Relaxed surfaces of Mg3Co2Ge (Fd-3m)

Miller indices refer to the conventional cell with roughly a = 11.3 Å. A slab's termination, or an adsorbate's site, needn't be the most stable one. Unless it was free, the lattice is the bulk crystal's, which may come from another functional.

A (111) slab (32 Co, 16 Ge and 48 Mg atoms), relaxed in r2SCAN:
96
Lattice="8.1016 0 0 0 14.0325 0 0 0 27.5499" pbc="T T F"
Ge 2.025 1.174 7.402
Mg 2.025 3.875 7.753
Mg 0.236 6.879 7.756
Mg 3.814 6.879 7.756
Mg 6.076 10.783 7.758
Mg 4.362 13.851 7.761
Mg 7.791 13.851 7.761
Mg 6.076 1.745 9.216
Co 0.699 1.943 9.185
Co 3.352 1.943 9.185
Mg 4.521 4.411 9.23
Mg 7.631 4.411 9.23
Co 6.076 6.796 9.18
Mg 2.025 8.707 9.242
Co 4.872 8.872 9.175
Co 7.28 8.872 9.175
Mg 0.482 11.409 9.228
Mg 3.569 11.409 9.228
Co 2.025 13.666 9.178
Co 2.025 5.852 9.589
Co 6.076 12.86 9.64
Ge 0.042 0.027 10.481
Ge 4.008 0.027 10.481
Ge 2.025 3.494 10.484
Ge 0.046 6.98 10.542
Ge 4.004 6.98 10.542
Ge 6.076 10.552 10.537
Co 6.076 8.18 11.23
Co 2.025 1.179 11.278
Mg 4.491 2.596 11.645
Mg 7.662 2.596 11.645
Mg 2.025 12.365 11.65
Mg 6.076 5.315 11.658
Mg 0.45 9.61 11.665
Mg 3.601 9.61 11.665
Co 6.076 0.273 11.785
Co 0.753 5.084 11.805
Co 3.298 5.084 11.805
Co 2.025 7.335 11.824
Co 4.82 12.157 11.808
Co 7.333 12.157 11.808
Mg 0.445 0.266 13.317
Mg 3.606 0.266 13.317
Mg 2.025 2.993 13.313
Mg 4.484 7.252 13.313
Mg 7.668 7.252 13.313
Mg 6.076 10.024 13.324
Ge 2.025 5.831 13.737
Ge 6.076 12.879 13.814
Mg 6.076 1.684 14.237
Mg 4.496 4.412 14.233
Mg 7.657 4.412 14.233
Mg 2.025 8.686 14.227
Mg 0.433 11.457 14.237
Mg 3.617 11.457 14.237
Co 0.769 6.553 15.742
Co 3.282 6.553 15.742
Co 6.076 11.374 15.726
Co 4.803 13.626 15.745
Co 7.35 13.626 15.745
Co 2.025 4.404 15.765
Mg 0.44 2.082 15.905
Mg 3.611 2.082 15.905
Mg 6.076 6.345 15.9
Mg 4.501 9.1 15.885
Mg 7.651 9.1 15.885
Mg 2.025 13.395 15.892
Co 6.076 3.498 16.272
Co 2.025 10.53 16.32
Ge 2.025 8.158 17.013
Ge 4.098 11.73 17.008
Ge 8.055 11.73 17.008
Ge 6.076 1.183 17.065
Ge 4.093 4.65 17.07
Ge 8.059 4.65 17.07
Co 2.025 5.849 17.91
Co 6.076 12.858 17.962
Mg 0.47 0.266 18.319
Mg 3.581 0.266 18.319
Mg 2.025 2.933 18.334
Mg 4.532 7.301 18.322
Mg 7.62 7.301 18.322
Mg 6.076 10.003 18.308
Co 4.75 2.734 18.364
Co 7.403 2.734 18.364
Co 6.076 5.044 18.372
Co 0.822 9.838 18.375
Co 3.229 9.838 18.375
Co 2.025 11.914 18.37
Mg 6.076 0.802 19.797
Mg 0.311 4.859 19.789
Mg 3.74 4.859 19.789
Mg 2.025 7.927 19.792
Mg 4.287 11.831 19.794
Mg 7.865 11.831 19.794
Ge 6.076 3.503 20.148

A (111) slab with Cl added as an adsorbate (1 Cl, 32 Co, 16 Ge and 48 Mg atoms, net moment 0.2 μB), relaxed in r2SCAN with the first 49 atoms held:
97
Lattice="8.1016 0 0 0 14.0325 0 0 0 27.5499" pbc="T T F"
Ge 2.025 1.174 6.152
Mg 2.025 3.875 6.503
Mg 0.236 6.879 6.506
Mg 3.814 6.879 6.506
Mg 6.076 10.783 6.508
Mg 4.362 13.851 6.511
Mg 7.791 13.851 6.511
Co 0.699 1.943 7.935
Co 3.352 1.943 7.935
Co 6.076 6.796 7.93
Co 4.872 8.872 7.925
Co 7.28 8.872 7.925
Co 2.025 13.666 7.928
Mg 6.076 1.745 7.966
Mg 4.521 4.411 7.98
Mg 7.631 4.411 7.98
Mg 2.025 8.707 7.992
Mg 0.482 11.409 7.978
Mg 3.569 11.409 7.978
Co 2.025 5.852 8.339
Co 6.076 12.86 8.39
Ge 0.042 0.027 9.231
Ge 4.008 0.027 9.231
Ge 2.025 3.494 9.234
Ge 0.046 6.98 9.292
Ge 4.004 6.98 9.292
Ge 6.076 10.552 9.287
Co 2.025 1.179 10.028
Co 6.076 8.18 9.98
Mg 4.491 2.596 10.395
Mg 7.662 2.596 10.395
Mg 6.076 5.315 10.408
Mg 0.45 9.61 10.415
Mg 3.601 9.61 10.415
Mg 2.025 12.365 10.4
Co 6.076 0.273 10.535
Co 0.753 5.084 10.555
Co 3.298 5.084 10.555
Co 2.025 7.335 10.574
Co 4.82 12.157 10.558
Co 7.333 12.157 10.558
Mg 0.445 0.266 12.067
Mg 3.606 0.266 12.067
Mg 2.025 2.993 12.063
Mg 4.484 7.252 12.063
Mg 7.668 7.252 12.063
Mg 6.076 10.024 12.074
Ge 2.025 5.831 12.487
Ge 6.076 12.879 12.564
Mg 6.076 1.683 12.998
Mg 4.496 4.409 12.987
Mg 7.656 4.409 12.987
Mg 2.025 8.686 12.978
Mg 0.433 11.459 12.997
Mg 3.618 11.459 12.997
Co 2.025 4.398 14.498
Co 0.763 6.554 14.471
Co 3.288 6.554 14.471
Co 6.076 11.377 14.488
Co 4.806 13.625 14.504
Co 7.347 13.625 14.504
Mg 6.076 6.346 14.646
Mg 4.499 9.101 14.642
Mg 7.653 9.101 14.642
Mg 0.439 2.084 14.665
Mg 3.612 2.084 14.665
Mg 2.025 13.394 14.655
Co 6.076 3.503 15.038
Co 2.025 10.518 15.085
Ge 6.076 1.189 15.83
Ge 4.091 4.664 15.837
Ge 8.061 4.664 15.837
Ge 2.025 8.143 15.769
Ge 4.095 11.726 15.772
Ge 8.058 11.726 15.772
Co 2.025 5.837 16.582
Co 6.076 12.86 16.73
Mg 0.469 0.273 17.082
Mg 3.581 0.273 17.082
Co 4.751 2.754 17.124
Co 7.401 2.754 17.124
Mg 2.025 2.971 17.082
Co 6.076 5.055 17.123
Mg 4.516 7.285 17.056
Mg 7.636 7.285 17.057
Mg 6.076 9.993 17.077
Co 2.025 11.902 17.125
Co 0.836 9.808 17.156
Co 3.214 9.808 17.156
Mg 6.076 0.826 18.562
Mg 0.383 4.917 18.631
Mg 3.667 4.917 18.631
Mg 2.025 7.797 18.625
Mg 4.281 11.825 18.557
Mg 7.871 11.825 18.558
Ge 6.076 3.551 18.889
Cl 2.025 5.941 20.454

A (111) slab with OH added as an adsorbate (32 Co, 16 Ge, 1 H, 48 Mg and 1 O atoms, net moment 2.1 μB), relaxed in r2SCAN with the first 49 atoms held:
98
Lattice="8.1016 0 0 0 14.0325 0 0 0 27.5499" pbc="T T F"
Ge 2.025 1.174 6.152
Mg 2.025 3.875 6.503
Mg 0.236 6.879 6.506
Mg 3.814 6.879 6.506
Mg 6.076 10.783 6.508
Mg 4.362 13.851 6.511
Mg 7.791 13.851 6.511
Co 0.699 1.943 7.935
Co 3.352 1.943 7.935
Co 6.076 6.796 7.93
Co 4.872 8.872 7.925
Co 7.28 8.872 7.925
Co 2.025 13.666 7.928
Mg 6.076 1.745 7.966
Mg 4.521 4.411 7.98
Mg 7.631 4.411 7.98
Mg 2.025 8.707 7.992
Mg 0.482 11.409 7.978
Mg 3.569 11.409 7.978
Co 2.025 5.852 8.339
Co 6.076 12.86 8.39
Ge 0.042 0.027 9.231
Ge 4.008 0.027 9.231
Ge 2.025 3.494 9.234
Ge 0.046 6.98 9.292
Ge 4.004 6.98 9.292
Ge 6.076 10.552 9.287
Co 2.025 1.179 10.028
Co 6.076 8.18 9.98
Mg 4.491 2.596 10.395
Mg 7.662 2.596 10.395
Mg 6.076 5.315 10.408
Mg 0.45 9.61 10.415
Mg 3.601 9.61 10.415
Mg 2.025 12.365 10.4
Co 6.076 0.273 10.535
Co 0.753 5.084 10.555
Co 3.298 5.084 10.555
Co 2.025 7.335 10.574
Co 4.82 12.157 10.558
Co 7.333 12.157 10.558
Mg 0.445 0.266 12.067
Mg 3.606 0.266 12.067
Mg 2.025 2.993 12.063
Mg 4.484 7.252 12.063
Mg 7.668 7.252 12.063
Mg 6.076 10.024 12.074
Ge 2.025 5.831 12.487
Ge 6.076 12.879 12.564
Mg 6.076 1.675 12.995
Mg 4.486 4.418 13.006
Mg 7.667 4.418 13.006
Mg 2.025 8.689 12.966
Mg 0.433 11.452 12.98
Mg 3.618 11.452 12.98
Co 2.025 4.408 14.513
Co 0.753 6.564 14.48
Co 3.298 6.564 14.48
Co 6.076 11.355 14.468
Co 4.779 13.614 14.469
Co 7.374 13.614 14.469
Mg 4.508 9.092 14.634
Mg 7.644 9.092 14.634
Mg 2.025 13.379 14.63
Mg 0.454 2.084 14.683
Mg 3.597 2.084 14.683
Mg 6.076 6.335 14.693
Co 6.076 3.499 15.089
Co 2.025 10.529 15.057
Ge 2.025 8.189 15.724
Ge 4.103 11.728 15.747
Ge 8.049 11.728 15.747
Ge 6.076 1.085 15.787
Ge 0.019 4.685 15.876
Ge 4.032 4.685 15.876
Co 2.025 5.93 16.585
Co 6.076 12.832 16.73
Mg 0.467 0.245 17.056
Mg 3.584 0.245 17.056
Co 4.834 2.747 17.067
Co 7.319 2.747 17.067
Mg 4.515 7.283 17.108
Mg 7.638 7.283 17.108
Co 0.826 9.842 17.116
Co 3.224 9.842 17.116
Mg 6.076 9.984 17.063
Co 2.025 11.904 17.108
Mg 2.025 2.935 17.227
Co 6.076 4.979 17.198
Mg 2.025 7.936 18.541
Mg 4.282 11.819 18.544
Mg 7.87 11.819 18.544
Mg 6.076 0.789 18.567
Mg 0.353 4.841 18.667
Mg 3.698 4.841 18.667
Ge 6.076 3.453 19.027
O 2.025 3.838 19.198
H 2.025 3.112 19.834

A (111) slab with OH added as an adsorbate (32 Co, 16 Ge, 1 H, 48 Mg and 1 O atoms, net moment 0.3 μB), relaxed in r2SCAN with the first 49 atoms held:
98
Lattice="8.1016 0 0 0 14.0325 0 0 0 27.5499" pbc="T T F"
Ge 2.025 1.174 6.152
Mg 2.025 3.875 6.503
Mg 0.236 6.879 6.506
Mg 3.814 6.879 6.506
Mg 6.076 10.783 6.508
Mg 4.362 13.851 6.511
Mg 7.791 13.851 6.511
Co 0.699 1.943 7.935
Co 3.352 1.943 7.935
Co 6.076 6.796 7.93
Co 4.872 8.872 7.925
Co 7.28 8.872 7.925
Co 2.025 13.666 7.928
Mg 6.076 1.745 7.966
Mg 4.521 4.411 7.98
Mg 7.631 4.411 7.98
Mg 2.025 8.707 7.992
Mg 0.482 11.409 7.978
Mg 3.569 11.409 7.978
Co 2.025 5.852 8.339
Co 6.076 12.86 8.39
Ge 0.042 0.027 9.231
Ge 4.008 0.027 9.231
Ge 2.025 3.494 9.234
Ge 0.046 6.98 9.292
Ge 4.004 6.98 9.292
Ge 6.076 10.552 9.287
Co 2.025 1.179 10.028
Co 6.076 8.18 9.98
Mg 4.491 2.596 10.395
Mg 7.662 2.596 10.395
Mg 6.076 5.315 10.408
Mg 0.45 9.61 10.415
Mg 3.601 9.61 10.415
Mg 2.025 12.365 10.4
Co 6.076 0.273 10.535
Co 0.753 5.084 10.555
Co 3.298 5.084 10.555
Co 2.025 7.335 10.574
Co 4.82 12.157 10.558
Co 7.333 12.157 10.558
Mg 0.445 0.266 12.067
Mg 3.606 0.266 12.067
Mg 2.025 2.993 12.063
Mg 4.484 7.252 12.063
Mg 7.668 7.252 12.063
Mg 6.076 10.024 12.074
Ge 2.025 5.831 12.487
Ge 6.076 12.879 12.564
Mg 6.083 1.688 13.002
Mg 4.498 4.411 12.991
Mg 7.661 4.41 12.99
Mg 2.021 8.683 12.979
Mg 0.434 11.459 12.997
Mg 3.603 11.454 12.98
Co 2.034 4.412 14.525
Co 0.771 6.557 14.49
Co 3.288 6.552 14.496
Co 6.079 11.379 14.474
Co 4.812 13.629 14.505
Co 7.331 13.619 14.514
Mg 4.503 9.093 14.64
Mg 0.448 2.08 14.687
Mg 3.628 2.088 14.674
Mg 6.081 6.35 14.655
Mg 7.655 9.107 14.65
Mg 2.015 13.409 14.68
Co 6.08 3.499 15.03
Co 2.01 10.515 15.06
Ge 4.061 11.694 15.722
Ge 4.102 4.649 15.832
Ge 8.062 4.678 15.818
Ge 2.016 8.16 15.769
Ge 8.065 11.743 15.801
Ge 6.111 1.194 15.875
Co 6.022 12.842 16.577
Co 2.039 5.855 16.658
Mg 3.615 0.272 17.099
Co 4.783 2.741 17.145
Co 7.419 2.778 17.107
Mg 2.047 2.948 17.09
Co 6.082 5.058 17.13
Mg 4.538 7.309 17.081
Mg 7.616 7.312 17.088
Co 3.218 9.824 17.127
Mg 6.082 10.025 17.091
Co 2.033 11.908 17.092
Mg 0.507 0.292 17.236
Co 0.82 9.857 17.168
Mg 0.33 4.87 18.549
Mg 4.271 11.837 18.527
Mg 6.138 0.755 18.638
Mg 3.766 4.863 18.557
Mg 2.027 7.923 18.557
Mg 7.851 11.912 18.619
Ge 6.113 3.512 18.921
O 7.818 13.832 19.245
H 0.354 0.198 19.851
